Relaxed surfaces of Cm3TaO7 (C2221)

Miller indices refer to the conventional cell with roughly a = 10.8 Å, b = 7.7 Å, c = 7.6 Å. A slab's termination, or an adsorbate's site, needn't be the most stable one. Unless it was free, the lattice is the bulk crystal's, which may come from another functional.

A (101) slab with OH added as an adsorbate (Cm18HO43Ta6, net moment 0.8 μB), relaxed in r2SCAN with the first 22 atoms held:
68
Lattice="7.7362 0 0 0 13.2074 0 0 0 23.836" pbc="T T F"
O 7.713 12.565 6.427
O 1.509 2.028 6.672
O 6.192 2.082 6.728
O 5.331 8.8 6.808
O 3.806 12.192 7.032
O 3.136 6.169 7.121
O 0.122 5.531 7.185
O 2.418 8.913 7.188
Ta 0.005 1.053 7.338
Cm 5.854 11.219 7.38
Cm 1.783 11.243 7.476
Cm 1.868 4.179 7.582
Ta 3.883 7.803 7.592
Cm 7.404 7.767 7.611
Cm 4.182 1.141 7.65
Cm 6.078 4.305 7.874
O 3.957 3.426 8.35
O 5.526 6.622 8.294
O 7.627 10.062 8.276
O 6.156 0.112 8.462
O 1.254 0.102 8.631
O 0.011 2.705 8.78
O 3.71 8.123 9.522
O 5.113 10.77 9.526
O 2.251 10.816 9.733
O 3.865 1.006 9.932
O 1.624 4.48 9.944
O 0.02 7.686 9.854
O 6.432 4.617 10.145
Ta 0.021 3.287 10.646
Cm 5.655 6.808 10.611
Cm 0.26 9.896 10.637
Cm 3.62 3.286 10.656
Cm 1.98 6.673 10.659
Ta 3.82 9.936 10.673
Cm 5.649 12.985 10.693
Cm 2.028 13.088 10.775
O 6.407 2.006 11.185
O 1.595 2.165 11.28
O 3.878 5.574 11.394
O 7.701 12.088 11.466
O 2.275 8.965 11.606
O 5.202 8.964 11.646
O 3.861 11.509 11.789
O 0.041 3.883 12.561
O 1.327 6.49 12.718
O 6.178 6.493 12.828
O 3.908 3.192 13.022
O 7.651 9.679 13.03
O 5.457 0.06 13.064
O 2.585 0.22 13.121
Cm 6.032 2.328 13.483
Cm 1.776 2.407 13.642
Cm 4.211 5.459 13.663
Cm 7.36 12.133 13.705
Cm 5.877 8.645 13.818
Ta 3.807 12.1 13.84
Cm 1.827 8.564 13.854
Ta 0.029 5.567 13.985
O 2.504 10.811 14.221
O 0.023 1.123 14.264
O 3.96 7.687 14.272
O 5.388 10.921 14.272
O 6.183 4.558 14.585
O 1.493 4.605 14.685
O 7.725 7.289 14.856
O 3.898 13.168 15.491
H 4.226 12.797 16.312

A (101) slab with O added as an adsorbate (Cm18O43Ta6), relaxed in r2SCAN with the first 22 atoms held:
67
Lattice="7.7362 0 0 0 13.2074 0 0 0 23.836" pbc="T T F"
O 7.713 12.565 6.427
O 1.509 2.028 6.672
O 6.192 2.082 6.728
O 5.331 8.8 6.808
O 3.806 12.192 7.032
O 3.136 6.169 7.121
O 0.122 5.531 7.185
O 2.418 8.913 7.188
Ta 0.005 1.053 7.338
Cm 5.854 11.219 7.38
Cm 1.783 11.243 7.476
Cm 1.868 4.179 7.582
Ta 3.883 7.803 7.592
Cm 7.404 7.767 7.611
Cm 4.182 1.141 7.65
Cm 6.078 4.305 7.874
O 3.957 3.426 8.35
O 5.526 6.622 8.294
O 7.627 10.062 8.276
O 6.156 0.112 8.462
O 1.254 0.102 8.631
O 0.011 2.705 8.78
O 3.73 8.177 9.529
O 5.143 10.768 9.616
O 2.258 10.846 9.724
O 3.868 1.007 9.936
O 7.73 7.684 9.862
O 1.626 4.46 9.957
O 6.422 4.598 10.165
Cm 0.228 9.916 10.621
Ta 0.042 3.298 10.663
Cm 3.643 3.316 10.668
Cm 1.964 6.671 10.662
Cm 5.65 6.807 10.672
Ta 3.792 9.897 10.671
Cm 5.662 12.985 10.689
Cm 1.964 13.132 10.661
O 6.463 1.968 11.175
O 1.644 2.144 11.364
O 3.849 5.587 11.419
O 0.01 12.12 11.472
O 2.208 8.978 11.574
O 5.05 8.983 11.783
O 3.724 11.63 11.797
O 0.037 3.897 12.538
O 1.208 6.527 12.667
O 6.142 6.468 12.896
O 3.99 3.147 12.998
O 5.525 13.171 13.041
O 7.581 9.743 13.067
Cm 6.11 2.277 13.457
Cm 1.888 2.41 13.742
Ta 3.872 11.996 13.74
Cm 7.392 12.036 13.729
Cm 4.229 5.37 13.767
Cm 1.648 8.619 13.798
Ta 0.028 5.541 13.987
Cm 5.845 8.558 14.02
O 0.148 1.048 14.137
O 2.376 10.907 14.115
O 3.143 0.426 14.22
O 3.689 7.642 14.283
O 5.303 11 14.539
O 6.264 4.452 14.609
O 1.571 4.591 14.608
O 0.01 7.238 14.898
O 4.543 7.11 15.365

A (101) slab with O added as an adsorbate (Cm18O43Ta6, net moment 1.6 μB), relaxed in r2SCAN with the first 22 atoms held:
67
Lattice="7.7362 0 0 0 13.2074 0 0 0 23.836" pbc="T T F"
O 7.713 12.565 6.427
O 1.509 2.028 6.672
O 6.192 2.082 6.728
O 5.331 8.8 6.808
O 3.806 12.192 7.032
O 3.136 6.169 7.121
O 0.122 5.531 7.185
O 2.418 8.913 7.188
Ta 0.005 1.053 7.338
Cm 5.854 11.219 7.38
Cm 1.783 11.243 7.476
Cm 1.868 4.179 7.582
Ta 3.883 7.803 7.592
Cm 7.404 7.767 7.611
Cm 4.182 1.141 7.65
Cm 6.078 4.305 7.874
O 3.957 3.426 8.35
O 5.526 6.622 8.294
O 7.627 10.062 8.276
O 6.156 0.112 8.462
O 1.254 0.102 8.631
O 0.011 2.705 8.78
O 3.706 8.117 9.523
O 5.082 10.764 9.497
O 2.235 10.879 9.75
O 3.791 0.987 9.92
O 1.627 4.487 9.934
O 0.014 7.672 9.856
O 6.387 4.596 10.099
Cm 5.661 6.781 10.617
Cm 0.257 9.889 10.633
Ta 0.028 3.309 10.674
Cm 3.593 3.297 10.685
Cm 1.984 6.679 10.672
Ta 3.823 9.942 10.686
Cm 5.59 12.985 10.702
Cm 1.887 13.168 10.694
O 6.469 1.973 11.183
O 1.595 2.187 11.341
O 3.878 5.563 11.4
O 7.65 12.083 11.374
O 2.267 8.984 11.598
O 5.208 8.962 11.637
O 3.93 11.486 11.808
O 7.66 4.069 12.45
O 1.388 6.504 12.742
O 6.148 6.529 12.834
O 2.273 13.149 12.78
O 5.48 0.083 13.027
O 3.989 3.142 13.01
O 7.64 9.699 13.04
Cm 6.152 2.366 13.486
Cm 4.205 5.443 13.667
Cm 7.385 12.145 13.656
Cm 5.879 8.633 13.827
Ta 3.829 12.101 13.838
Cm 2.128 1.989 13.918
Cm 1.828 8.58 13.875
Ta 0.07 5.525 13.971
O 0.089 1.105 14.277
O 3.972 7.684 14.282
O 2.525 10.819 14.276
O 5.378 10.996 14.343
O 1.487 4.506 14.634
O 6.198 4.562 14.587
O 0.008 7.284 14.829
O 3.5 0.375 14.934

A (101) slab with O2H added as an adsorbate (Cm18HO44Ta6, net moment 0.5 μB), relaxed in r2SCAN with the first 22 atoms held:
69
Lattice="7.7362 0 0 0 13.2074 0 0 0 23.836" pbc="T T F"
O 7.713 12.565 6.427
O 1.509 2.028 6.672
O 6.192 2.082 6.728
O 5.331 8.8 6.808
O 3.806 12.192 7.032
O 3.136 6.169 7.121
O 0.122 5.531 7.185
O 2.418 8.913 7.188
Ta 0.005 1.053 7.338
Cm 5.854 11.219 7.38
Cm 1.783 11.243 7.476
Cm 1.868 4.179 7.582
Ta 3.883 7.803 7.592
Cm 7.404 7.767 7.611
Cm 4.182 1.141 7.65
Cm 6.078 4.305 7.874
O 3.957 3.426 8.35
O 5.526 6.622 8.294
O 7.627 10.062 8.276
O 6.156 0.112 8.462
O 1.254 0.102 8.631
O 0.011 2.705 8.78
O 3.714 8.124 9.523
O 5.107 10.773 9.521
O 2.257 10.81 9.734
O 3.869 1.007 9.928
O 1.627 4.48 9.941
O 0.02 7.681 9.854
O 6.429 4.612 10.142
Cm 5.666 6.796 10.618
Ta 0.014 3.277 10.656
Cm 3.627 3.288 10.653
Cm 1.981 6.665 10.664
Cm 0.265 9.89 10.656
Ta 3.829 9.912 10.663
Cm 5.657 12.992 10.693
Cm 2.028 13.08 10.767
O 6.409 2 11.194
O 1.599 2.165 11.268
O 3.882 5.572 11.392
O 7.697 12.09 11.454
O 2.289 8.962 11.613
O 5.223 8.964 11.638
O 3.864 11.494 11.798
O 0.048 3.888 12.558
O 1.32 6.495 12.716
O 6.177 6.483 12.83
O 5.455 0.051 13.05
O 3.916 3.181 13.013
O 7.679 9.705 13.032
O 2.558 0.197 13.08
Cm 6.026 2.304 13.541
Cm 1.795 2.39 13.616
Cm 4.21 5.459 13.667
Cm 7.372 12.12 13.705
Cm 5.884 8.633 13.831
Ta 3.82 12.079 13.787
Cm 1.826 8.564 13.866
Ta 0.037 5.554 13.987
O 0.071 1.122 14.229
O 5.386 10.917 14.247
O 3.928 7.665 14.265
O 2.495 10.859 14.283
O 6.191 4.553 14.6
O 1.506 4.596 14.68
O 7.733 7.28 14.859
O 3.923 0.049 15.454
O 5.184 0.767 15.626
H 5.128 0.972 16.569

A (101) slab with O2H added as an adsorbate (Cm18HO44Ta6, net moment 0.9 μB), relaxed in r2SCAN with the first 22 atoms held:
69
Lattice="7.7362 0 0 0 13.2074 0 0 0 23.836" pbc="T T F"
O 7.713 12.565 6.427
O 1.509 2.028 6.672
O 6.192 2.082 6.728
O 5.331 8.8 6.808
O 3.806 12.192 7.032
O 3.136 6.169 7.121
O 0.122 5.531 7.185
O 2.418 8.913 7.188
Ta 0.005 1.053 7.338
Cm 5.854 11.219 7.38
Cm 1.783 11.243 7.476
Cm 1.868 4.179 7.582
Ta 3.883 7.803 7.592
Cm 7.404 7.767 7.611
Cm 4.182 1.141 7.65
Cm 6.078 4.305 7.874
O 3.957 3.426 8.35
O 5.526 6.622 8.294
O 7.627 10.062 8.276
O 6.156 0.112 8.462
O 1.254 0.102 8.631
O 0.011 2.705 8.78
O 3.707 8.125 9.527
O 5.119 10.765 9.536
O 2.256 10.809 9.731
O 3.872 1.005 9.935
O 1.626 4.483 9.945
O 0.024 7.684 9.858
O 6.419 4.605 10.148
Cm 5.662 6.797 10.613
Cm 0.26 9.896 10.628
Ta 0.017 3.279 10.654
Cm 3.633 3.288 10.651
Cm 1.979 6.665 10.669
Ta 3.822 9.912 10.661
Cm 5.66 12.987 10.692
Cm 2.028 13.085 10.773
O 6.422 1.995 11.203
O 1.603 2.169 11.27
O 3.88 5.577 11.405
O 7.704 12.073 11.479
O 2.275 8.972 11.621
O 5.198 8.956 11.652
O 3.855 11.496 11.794
O 0.054 3.897 12.561
O 1.349 6.499 12.736
O 6.188 6.488 12.838
O 5.453 0.048 13.047
O 3.93 3.194 13.022
O 7.643 9.654 13.047
O 2.568 0.209 13.089
Cm 6.029 2.298 13.541
Cm 1.796 2.399 13.619
Cm 4.217 5.447 13.666
Cm 7.357 12.138 13.724
Cm 5.888 8.629 13.815
Ta 3.809 12.07 13.781
Cm 1.83 8.563 13.866
Ta 0.042 5.555 13.993
O 0.07 1.115 14.241
O 5.367 10.903 14.24
O 3.983 7.698 14.28
O 2.461 10.864 14.263
O 6.198 4.554 14.604
O 1.511 4.602 14.692
O 0.003 7.284 14.863
O 3.952 0.024 15.456
O 5.262 0.646 15.638
H 5.237 0.811 16.59

A (101) slab with O2H added as an adsorbate (Cm18HO44Ta6, net moment 0.7 μB), relaxed in r2SCAN with the first 22 atoms held:
69
Lattice="7.7362 0 0 0 13.2074 0 0 0 23.836" pbc="T T F"
O 7.713 12.565 6.427
O 1.509 2.028 6.672
O 6.192 2.082 6.728
O 5.331 8.8 6.808
O 3.806 12.192 7.032
O 3.136 6.169 7.121
O 0.122 5.531 7.185
O 2.418 8.913 7.188
Ta 0.005 1.053 7.338
Cm 5.854 11.219 7.38
Cm 1.783 11.243 7.476
Cm 1.868 4.179 7.582
Ta 3.883 7.803 7.592
Cm 7.404 7.767 7.611
Cm 4.182 1.141 7.65
Cm 6.078 4.305 7.874
O 3.957 3.426 8.35
O 5.526 6.622 8.294
O 7.627 10.062 8.276
O 6.156 0.112 8.462
O 1.254 0.102 8.631
O 0.011 2.705 8.78
O 3.71 8.129 9.523
O 5.109 10.77 9.528
O 2.253 10.81 9.735
O 3.865 1.002 9.933
O 1.62 4.478 9.947
O 0.023 7.686 9.854
O 6.428 4.612 10.143
Cm 5.665 6.802 10.608
Cm 0.263 9.893 10.642
Ta 0.015 3.279 10.659
Cm 3.612 3.291 10.65
Cm 1.975 6.665 10.67
Ta 3.82 9.911 10.66
Cm 5.655 12.99 10.691
Cm 2.023 13.092 10.773
O 6.407 1.998 11.195
O 1.591 2.158 11.289
O 3.883 5.59 11.37
O 7.702 12.084 11.47
O 2.28 8.96 11.615
O 5.209 8.965 11.644
O 3.854 11.502 11.792
O 0.037 3.899 12.557
O 1.361 6.467 12.742
O 6.185 6.481 12.823
O 3.904 3.231 12.971
O 7.662 9.672 13.036
O 5.455 0.047 13.065
O 2.577 0.193 13.137
Cm 6.001 2.311 13.514
Cm 4.213 5.466 13.64
Cm 1.806 2.381 13.666
Cm 7.36 12.129 13.713
Cm 5.887 8.632 13.822
Ta 3.813 12.051 13.784
Cm 1.827 8.544 13.868
Ta 0.03 5.539 13.991
O 0.023 1.124 14.266
O 3.966 7.685 14.273
O 2.515 10.795 14.258
O 5.395 10.897 14.259
O 6.172 4.551 14.595
O 1.473 4.57 14.719
O 7.726 7.273 14.854
O 3.972 1.38 15.299
O 3.99 13.137 15.504
H 4.053 1.661 16.221

A (101) slab (Cm18O42Ta6), relaxed in r2SCAN with the first 22 atoms held:
66
Lattice="7.7362 0 0 0 13.2074 0 0 0 23.836" pbc="T T F"
O 7.713 12.565 6.427
O 1.509 2.028 6.672
O 6.192 2.082 6.728
O 5.331 8.8 6.808
O 3.806 12.192 7.032
O 3.136 6.169 7.121
O 0.122 5.531 7.185
O 2.418 8.913 7.188
Ta 0.005 1.053 7.338
Cm 5.854 11.219 7.38
Cm 1.783 11.243 7.476
Cm 1.868 4.179 7.582
Ta 3.883 7.803 7.592
Cm 7.404 7.767 7.611
Cm 4.182 1.141 7.65
Cm 6.078 4.305 7.874
O 3.957 3.426 8.35
O 5.526 6.622 8.294
O 7.627 10.062 8.276
O 6.156 0.112 8.462
O 1.254 0.102 8.631
O 0.011 2.705 8.78
O 3.73 8.174 9.53
O 5.118 10.788 9.594
O 2.254 10.837 9.736
O 3.862 1.003 9.937
O 0.006 7.676 9.865
O 1.624 4.456 9.966
O 6.433 4.609 10.16
Cm 5.66 6.815 10.647
Ta 0.032 3.295 10.666
Cm 3.629 3.295 10.666
Cm 1.96 6.671 10.676
Cm 0.246 9.898 10.668
Ta 3.796 9.898 10.667
Cm 5.66 12.98 10.686
Cm 1.96 13.125 10.658
O 6.435 1.979 11.173
O 1.623 2.132 11.365
O 3.861 5.585 11.397
O 0.007 12.121 11.47
O 2.254 8.96 11.599
O 5.12 9.008 11.737
O 3.73 11.622 11.805
O 0.01 3.885 12.552
O 1.252 6.487 12.703
O 6.156 6.476 12.871
O 3.956 3.163 12.982
O 5.526 13.173 13.039
O 7.627 9.735 13.06
Cm 6.077 2.284 13.458
Cm 1.867 2.41 13.748
Cm 4.181 5.447 13.683
Ta 3.882 11.993 13.743
Cm 7.403 12.029 13.725
Cm 1.782 8.553 13.86
Ta 0.004 5.536 13.996
Cm 5.853 8.578 13.952
O 0.122 1.058 14.146
O 2.419 10.881 14.146
O 3.135 0.42 14.214
O 3.807 7.604 14.3
O 5.33 10.999 14.529
O 6.192 4.505 14.604
O 1.51 4.56 14.66
O 7.711 7.229 14.908
